Relaxed structures: Cmc21 Si2N2O(110) on R-3m Sb2Te2Se(0001)

3 cells of Si2N2O(110) on 5 of Sb2Te2Se(0001), with [1-12] along [10-10]; the film is strained by +4.5% and −3.8% in the plane and +0.6% along its normal. The learned potential PET-MAD placed the film on the substrate, for up to three pairs of terminations. DFT then relaxed up to 6 Å on each side of the interface, with the rest of the substrate held and the rest of the film rigid, and the same atoms of each slab alone.

The interface (48 N, 24 O, 30 Sb, 15 Se, 48 Si and 30 Te atoms), relaxed in r2SCAN+rVV10:
195
Lattice="0 7.273 0 -10.4977 -3.6365 0 0 0 60.48" pbc="T T F"
Te -8.393 -0.001 6.866
Te -4.194 -0.001 6.866
Te -10.493 3.635 6.866
Te -6.294 3.635 6.866
Te -2.095 3.635 6.866
Sb -8.394 -2.423 8.589
Sb -10.494 1.214 8.589
Sb -6.295 1.213 8.589
Sb -2.096 1.214 8.589
Sb -4.195 4.85 8.589
Se -10.492 -1.21 10.386
Se -6.293 -1.21 10.386
Se -8.392 2.427 10.386
Se -4.193 2.427 10.386
Se -2.094 6.063 10.386
Sb -8.398 0 12.179
Sb -4.199 0 12.179
Sb 0 0 12.179
Sb -6.299 3.636 12.179
Sb -2.099 3.637 12.179
Te -8.398 -2.424 13.914
Te -6.299 1.212 13.914
Te -2.099 1.212 13.914
Te -4.199 4.849 13.914
Te 0 4.849 13.914
Te -6.299 -1.212 17.023
Te -8.398 2.424 17.023
Te -4.199 2.424 17.023
Te 0 2.424 17.023
Te -2.099 6.061 17.023
Sb -8.398 0 18.757
Sb -4.199 0 18.757
Sb 0 0 18.757
Sb -6.299 3.636 18.757
Sb -2.099 3.637 18.757
Se -8.398 -2.424 20.539
Se -6.299 1.212 20.539
Se -2.099 1.212 20.539
Se -4.199 4.849 20.539
Se 0 4.849 20.539
Sb -6.299 -1.212 22.32
Sb -8.398 2.424 22.32
Sb -4.199 2.424 22.32
Sb 0 2.424 22.32
Sb -2.099 6.061 22.32
Te -8.398 0 24.054
Te -4.199 0 24.054
Te 0 0 24.054
Te -6.299 3.636 24.054
Te -2.099 3.637 24.054
Te -8.398 -2.424 27.163
Te -6.299 1.212 27.163
Te -2.099 1.212 27.163
Te -4.199 4.849 27.163
Te 0 4.849 27.163
Sb -6.299 -1.212 28.898
Sb -8.398 2.424 28.898
Sb -4.199 2.424 28.898
Sb 0 2.424 28.898
Sb -2.099 6.061 28.898
Se -8.464 0.009 30.621
Se -2.07 3.564 30.607
Se -6.296 3.65 30.667
Se -4.098 0.046 30.784
Se -0.082 0.043 30.781
Sb -2.08 1.022 32.295
Sb -4.385 4.701 32.467
Sb -8.381 -2.438 32.646
Sb -6.421 1.168 32.57
Sb -10.35 1.075 32.688
Te -4.436 2.379 34.234
Te -2.156 5.927 34.162
Te -6.219 -1.219 34.264
Te -8.39 2.442 34.347
Te -10.313 -1.273 34.494
N -7.417 0.444 36.412
N -0.348 0.487 36.445
Si -1.721 -0.396 36.633
N -3.923 4.272 36.555
Si -8.789 -0.424 36.662
Si -5.193 3.271 36.707
O -3.067 0.418 36.97
O -6.625 3.967 36.955
O -10.097 0.407 37.063
N -5.149 1.8 37.545
N -8.645 -1.844 37.566
N -1.644 5.491 37.609
Si -6.495 0.693 37.803
Si -9.984 -2.926 37.865
Si -2.982 4.4 37.914
Si -7.081 -2.252 38.157
Si -3.584 1.415 38.173
Si -0.103 5.074 38.227
N -6.021 -0.892 38.421
N -9.534 2.776 38.48
N -2.543 2.783 38.46
O -7.311 1.374 39.051
O -0.308 1.404 39.094
O -3.754 5.047 39.202
Si -4.733 -1.002 39.593
N -3.834 0.513 39.632
Si -8.213 2.612 39.581
Si -1.238 2.631 39.589
N -7.301 4.122 39.628
N -0.34 4.141 39.66
N -5.419 -1.47 41.11
N -8.89 2.137 41.102
N -1.904 2.143 41.108
Si -10.344 1.171 41.179
Si -3.349 1.171 41.168
Si -6.846 4.808 41.167
O -8.024 -1.525 41.744
O -4.525 2.112 41.744
O -1.026 5.748 41.744
N -10.189 -0.159 42.259
N -3.191 -0.159 42.259
N -6.69 3.478 42.259
Si -4.522 -1.233 42.57
Si -8.021 2.403 42.57
Si -1.023 2.403 42.57
Si -8.641 -0.558 42.883
Si -1.642 -0.558 42.883
Si -5.142 3.078 42.883
N -7.63 0.83 43.177
N -0.631 0.83 43.177
N -4.13 4.466 43.177
O -5.428 -0.566 43.733
O -8.927 3.07 43.733
O -1.929 3.07 43.733
Si -9.815 -2.969 44.284
N -8.895 -1.478 44.34
Si -6.316 0.668 44.284
N -5.396 2.158 44.34
Si -2.816 4.304 44.284
N -1.896 5.795 44.34
N -10.462 -3.496 45.803
N -6.963 0.141 45.803
N -3.463 3.777 45.803
Si -8.405 -0.838 45.868
Si -4.906 2.799 45.868
Si -1.407 6.435 45.868
O -9.587 0.099 46.441
O -2.588 0.099 46.441
O -6.088 3.735 46.441
N -8.252 -2.171 46.956
N -4.753 1.465 46.956
N -1.254 5.102 46.956
Si -9.584 -3.246 47.268
Si -6.085 0.39 47.268
Si -2.585 4.027 47.268
Si -10.203 1.065 47.58
Si -3.205 1.065 47.58
Si -6.704 4.702 47.58
N -5.693 -1.183 47.874
N -9.192 2.453 47.874
N -2.194 2.453 47.874
O -10.489 -2.579 48.431
O -6.99 1.058 48.431
O -3.491 4.694 48.431
Si -4.37 -1.335 48.976
N -10.446 0.147 49.033
N -3.447 0.147 49.033
Si -7.869 2.302 48.976
Si -0.871 2.302 48.976
N -6.947 3.784 49.033
Si -10.001 0.857 50.547
Si -3.002 0.857 50.547
N -8.53 1.813 50.502
N -1.532 1.813 50.502
Si -6.501 4.493 50.547
N -5.031 5.45 50.502
O -7.683 -1.763 50.977
O -4.183 1.874 50.977
O -0.684 5.51 50.977
N -9.859 -0.449 51.681
N -2.861 -0.449 51.681
N -6.36 3.188 51.681
Si -7.647 2.053 51.962
Si -0.649 2.053 51.962
Si -4.148 5.69 51.962
Si -8.276 -0.922 52.265
Si -4.777 2.715 52.265
Si -1.278 6.351 52.265
N -7.234 0.468 52.521
N -0.235 0.468 52.521
N -3.735 4.105 52.521
O -5.132 -1.061 53.18
Si -5.726 0.418 53.239
O -8.632 2.576 53.18
O -1.633 2.576 53.18
Si -9.226 4.054 53.239
Si -2.227 4.054 53.239
N -8.4 -1.898 53.608
N -4.901 1.738 53.608
N -1.401 5.375 53.608

The strained slab of Cmc21 Si2N2O(110) alone (48 N, 24 O and 48 Si atoms), relaxed in r2SCAN+rVV10:
120
Lattice="0 7.273 0 -10.4977 -3.6365 0 0 0 30.24" pbc="T T F"
N -7.432 0.561 6.558
N -0.433 0.561 6.558
N -3.933 4.197 6.558
Si -8.726 -0.297 6.943
Si -1.727 -0.297 6.943
Si -5.226 3.339 6.943
O -10.162 0.367 7.07
O -3.163 0.367 7.07
O -6.662 4.003 7.07
N -8.664 -1.805 7.649
N -5.165 1.831 7.649
N -1.665 5.468 7.649
Si -10.002 -2.906 7.92
Si -6.503 0.73 7.92
Si -3.004 4.367 7.92
Si -7.106 -2.21 8.255
Si -3.607 1.427 8.255
Si -0.108 5.063 8.255
N -6.039 -0.865 8.525
N -9.539 2.772 8.525
N -2.54 2.772 8.525
O -7.282 1.404 9.204
O -0.283 1.404 9.204
O -3.782 5.04 9.204
Si -4.733 -1.005 9.659
N -3.832 0.513 9.71
Si -8.232 2.632 9.659
Si -1.234 2.632 9.659
N -7.331 4.149 9.71
N -0.333 4.149 9.71
N -5.413 -1.476 11.179
Si -10.354 1.183 11.242
Si -3.355 1.183 11.242
N -8.912 2.161 11.179
N -1.914 2.16 11.179
Si -6.855 4.82 11.242
O -8.033 -1.513 11.814
O -4.533 2.124 11.814
O -1.034 5.76 11.814
N -10.197 -0.147 12.329
N -3.199 -0.147 12.329
N -6.698 3.49 12.329
Si -4.53 -1.222 12.641
Si -8.029 2.415 12.641
Si -1.031 2.415 12.641
Si -8.649 -0.546 12.953
Si -1.651 -0.546 12.953
Si -5.15 3.09 12.953
N -7.638 0.841 13.248
N -0.639 0.841 13.248
N -4.139 4.478 13.248
O -5.436 -0.554 13.804
O -8.935 3.082 13.804
O -1.937 3.082 13.804
Si -9.823 -2.957 14.355
N -8.903 -1.466 14.411
Si -6.324 0.679 14.355
N -5.404 2.17 14.411
Si -2.825 4.316 14.355
N -1.905 5.806 14.411
N -10.47 -3.484 15.873
Si -8.413 -0.826 15.938
N -6.971 0.153 15.873
Si -4.914 2.811 15.938
N -3.472 3.789 15.873
Si -1.415 6.447 15.938
O -9.595 0.111 16.512
O -2.596 0.111 16.512
O -6.096 3.747 16.512
N -8.261 -2.159 17.026
N -4.761 1.477 17.026
N -1.262 5.114 17.026
Si -9.592 -3.234 17.338
Si -6.093 0.402 17.338
Si -2.593 4.039 17.338
Si -10.212 1.077 17.65
Si -3.213 1.077 17.65
Si -6.712 4.714 17.65
N -5.701 -1.171 17.945
N -9.2 2.465 17.945
N -2.202 2.465 17.945
O -6.998 1.069 18.501
O 0 1.069 18.501
O -3.499 4.706 18.501
Si -4.378 -1.323 19.046
Si -7.877 2.313 19.046
Si -0.879 2.313 19.046
N -10.454 0.159 19.103
N -3.455 0.159 19.103
N -6.955 3.796 19.103
Si -10.009 0.869 20.618
Si -3.01 0.869 20.618
N -8.538 1.825 20.573
N -1.54 1.825 20.573
Si -6.51 4.505 20.618
N -5.039 5.462 20.573
O -7.691 -1.751 21.048
O -4.192 1.886 21.048
O -0.692 5.522 21.048
N -9.868 -0.437 21.751
N -2.869 -0.437 21.751
N -6.368 3.2 21.751
Si -7.655 2.065 22.032
Si -0.657 2.065 22.032
Si -4.156 5.702 22.032
Si -8.285 -0.91 22.336
Si -4.785 2.727 22.336
Si -1.286 6.363 22.336
N -7.242 0.48 22.591
N -0.244 0.48 22.591
N -3.743 4.117 22.591
O -5.14 -1.049 23.25
Si -5.734 0.43 23.31
O -8.64 2.588 23.25
O -1.641 2.588 23.25
Si -9.234 4.066 23.31
Si -2.235 4.066 23.31
N -8.408 -1.886 23.678
N -4.909 1.75 23.678
N -1.409 5.387 23.678
